Relaxed surfaces of LaAl3C3 (P63/mmc)

Miller indices refer to the conventional cell with roughly a = 3.5 Å, c = 17.5 Å. A slab's termination, or an adsorbate's site, needn't be the most stable one. Unless it was free, the lattice is the bulk crystal's, which may come from another functional.

A (0001) slab (12 Al, 12 C and 4 La atoms), relaxed in r2SCAN+rVV10 with the first 18 atoms held:
28
Lattice="3.4774 0 0 0 6.0231 0 0 0 33.5676" pbc="T T F"
Al 1.739 1.004 12.302
C 0 2.008 12.302
Al 0 4.015 12.302
C 1.739 5.019 12.302
Al 0 2.008 14.294
Al 1.739 5.019 14.294
C 1.739 1.004 14.977
C 0 4.015 14.977
La 0 0 16.784
La 1.739 3.012 16.784
C 0 2.008 18.591
C 1.739 5.019 18.591
Al 1.739 1.004 19.273
Al 0 4.015 19.273
C 1.739 1.004 21.266
Al 0 2.008 21.266
C 0 4.015 21.266
Al 1.739 5.019 21.266
La 0 5.921 8.186
C 1.739 0.929 9.567
C 0 4.083 9.769
Al 0 2.121 10.227
Al 1.739 4.881 10.363
Al 0 4.154 23.204
Al 1.739 0.89 23.341
C 1.739 4.951 23.798
C 0 2.083 24.001
La 1.739 3.113 25.381

A (0001) slab (6 Al, 6 C and 2 La atoms), relaxed in r2SCAN+rVV10 with the first 7 atoms held:
14
Lattice="3.4774 0 0 -1.7387 3.0115 0 0 0 31.5751" pbc="T T F"
C 1.739 1.004 12.116
Al 0 2.008 12.799
Al 1.739 1.004 14.791
C 0 2.008 14.791
Al 0 2.008 16.784
C 1.739 1.004 17.466
La 0 0 19.273
Al 1.739 1.004 7.855
C 0 2.008 8.254
La 0 0 10.353
C 0 2.008 20.996
Al 1.739 1.004 21.782
C 1.739 1.004 23.779
Al 0 2.008 23.897

A (10-10) slab (24 Al, 24 C and 8 La atoms), relaxed in r2SCAN+rVV10 with the first 28 atoms held:
56
Lattice="3.4774 0 0 0 17.9276 0 0 0 28.69" pbc="T T F"
C 1.739 1.807 11.835
Al 1.739 4.482 11.835
C 1.739 7.157 11.835
Al 1.739 11.453 11.835
C 1.739 13.446 11.835
Al 1.739 15.438 11.835
La 0 0 12.839
La 0 8.964 12.839
Al 1.739 2.489 13.843
C 1.739 4.482 13.843
Al 1.739 6.474 13.843
C 1.739 10.771 13.843
Al 1.739 13.446 13.843
C 1.739 16.121 13.843
C 0 1.807 14.847
Al 0 4.482 14.847
C 0 7.157 14.847
Al 0 11.453 14.847
C 0 13.446 14.847
Al 0 15.438 14.847
La 1.739 0 15.851
La 1.739 8.964 15.851
Al 0 2.489 16.855
C 0 4.482 16.855
Al 0 6.474 16.855
C 0 10.771 16.855
Al 0 13.446 16.855
C 0 16.121 16.855
C 1.739 4.482 8.08
Al 1.739 2.567 8.256
Al 1.739 6.397 8.256
C 0 1.709 8.887
C 0 7.255 8.887
Al 0 4.482 8.954
La 1.739 9.214 9.575
La 1.739 17.678 9.575
Al 0 2.446 10.895
C 0 4.482 10.924
Al 0 6.518 10.895
C 0 10.824 10.855
C 0 16.067 10.855
Al 0 13.446 10.981
Al 1.739 4.482 17.709
C 1.739 1.86 17.835
C 1.739 7.103 17.835
Al 1.739 11.41 17.795
C 1.739 13.446 17.766
Al 1.739 15.482 17.795
La 0 0.25 19.115
La 0 8.714 19.115
Al 1.739 13.446 19.736
C 1.739 10.672 19.803
C 1.739 16.219 19.803
Al 0 11.53 20.434
Al 0 15.361 20.434
C 0 13.446 20.61

A (10-11) slab (24 Al, 24 C and 8 La atoms), relaxed in r2SCAN+rVV10 with the first 21 atoms held:
56
Lattice="3.4774 0 0 1.7387 18.1788 0 0 0 27.6849" pbc="T T F"
C 1.739 0.95 11.667
Al 1.739 3.588 12.11
C 3.477 9.957 12.162
La 1.739 17.181 12.357
C 1.739 6.226 12.553
Al 3.477 12.595 12.605
C 3.477 15.233 13.048
Al 1.739 10.463 13.265
C 1.739 12.428 13.595
Al 1.739 1.291 13.76
La 3.477 7.842 13.842
Al 1.739 14.393 13.925
C 1.739 3.256 14.09
Al 1.739 5.221 14.42
C 3.477 0.452 14.637
Al 3.477 3.09 15.08
C 1.739 9.458 15.132
La 3.477 16.682 15.327
C 3.477 5.728 15.523
Al 1.739 12.096 15.575
C 1.739 14.734 16.018
Al 1.739 2.25 8.251
C 1.739 4.141 8.367
C 3.477 1.352 8.764
Al 1.739 5.981 8.801
La 3.477 17.462 9.089
Al 3.477 4.041 9.253
C 1.739 10.82 9.536
C 3.477 6.639 9.609
Al 1.739 12.786 9.834
C 1.739 15.91 10.168
Al 3.477 10.995 10.374
La 1.739 8.484 10.507
C 3.477 13.033 10.677
Al 3.477 1.724 10.837
Al 3.477 14.975 10.953
C 3.477 3.723 11.219
Al 3.477 5.724 11.499
Al 3.477 10.013 16.106
C 3.477 11.939 16.519
Al 3.477 0.718 16.612
La 1.739 7.325 16.796
Al 3.477 13.943 16.839
C 3.477 2.739 17.131
Al 3.477 4.721 17.388
C 1.739 0.093 17.571
Al 1.739 2.124 17.815
C 3.477 8.732 18.401
Al 3.477 11.612 18.469
La 1.739 16.286 18.494
C 1.739 5.417 18.557
C 3.477 14.308 18.967
Al 1.739 9.565 19.056
C 1.739 11.465 19.34
Al 1.739 13.382 19.465
La 3.477 6.45 19.871

A (20-21) slab (42 Al, 42 C and 14 La atoms), relaxed in r2SCAN+rVV10 with the first 43 atoms held:
98
Lattice="3.4774 0 0 1.7387 35.9815 0 0 0 28.2275" pbc="T T F"
La 1.739 26.545 11.863
Al 1.739 4.046 11.988
C 3.477 15.728 11.962
C 1.739 6.712 12.212
Al 3.477 20.009 12.321
C 3.477 21.995 12.488
Al 1.739 10.993 12.572
La 1.739 35.477 12.613
C 1.739 12.978 12.738
Al 3.477 23.98 12.655
Al 1.739 14.964 12.905
C 3.477 28.262 13.015
Al 3.477 30.927 13.238
C 1.739 19.245 13.265
La 3.477 8.428 13.364
Al 1.739 21.911 13.489
C 3.477 33.593 13.462
C 1.739 24.576 13.712
Al 1.739 1.893 13.822
C 1.739 3.878 13.989
La 3.477 17.361 14.114
Al 1.739 28.858 14.072
Al 1.739 5.864 14.155
C 1.739 30.843 14.239
Al 1.739 32.829 14.406
C 1.739 10.145 14.515
Al 1.739 12.81 14.739
C 3.477 1.128 14.765
La 3.477 26.293 14.864
Al 3.477 3.794 14.989
C 1.739 15.476 14.963
C 3.477 6.46 15.213
Al 1.739 19.757 15.322
C 1.739 21.743 15.489
Al 3.477 10.741 15.573
La 3.477 35.225 15.614
C 3.477 12.726 15.739
Al 1.739 23.728 15.656
Al 3.477 14.712 15.906
C 1.739 28.01 16.016
Al 1.739 30.675 16.239
C 3.477 18.993 16.266
La 1.739 8.176 16.364
Al 1.739 2.471 8.166
C 1.739 4.389 8.215
Al 1.739 6.272 8.569
C 3.477 1.573 8.73
La 3.477 27.154 8.751
Al 3.477 4.282 9.09
C 3.477 7.075 9.277
La 3.477 35.643 9.398
C 1.739 22.213 9.634
Al 1.739 20.267 9.657
Al 1.739 24.104 9.855
C 1.739 28.307 9.953
La 1.739 8.898 10.16
C 3.477 19.512 10.27
Al 1.739 31.67 10.433
Al 3.477 22.015 10.497
C 3.477 25.024 10.459
C 1.739 33.709 10.512
Al 3.477 2.082 10.822
La 1.739 17.312 10.868
C 3.477 4.099 11.057
Al 3.477 29.108 11.071
Al 3.477 6.146 11.225
C 3.477 31.104 11.161
C 3.477 10.591 11.529
Al 3.477 33.168 11.511
C 1.739 1.266 11.633
Al 3.477 12.74 11.881
Al 3.477 21.371 16.326
C 1.739 33.374 16.455
C 3.477 24.403 16.619
Al 3.477 1.566 16.868
C 3.477 3.551 16.967
Al 3.477 28.569 17.017
Al 3.477 5.696 17.093
C 3.477 30.596 17.134
Al 3.477 32.625 17.34
La 1.739 17.222 17.396
C 3.477 10.027 17.49
C 1.739 0.637 17.715
Al 1.739 3.96 17.735
Al 3.477 12.405 17.703
C 1.739 5.947 17.839
C 3.477 15.36 17.944
La 1.739 25.769 18.094
Al 1.739 10.602 18.306
Al 1.739 14.394 18.503
C 1.739 12.502 18.589
C 3.477 27.619 18.905
La 1.739 35.156 18.862
Al 3.477 30.522 19.121
C 3.477 33.024 19.406
Al 1.739 28.456 19.599
C 1.739 30.318 19.984
Al 1.739 32.236 20.025
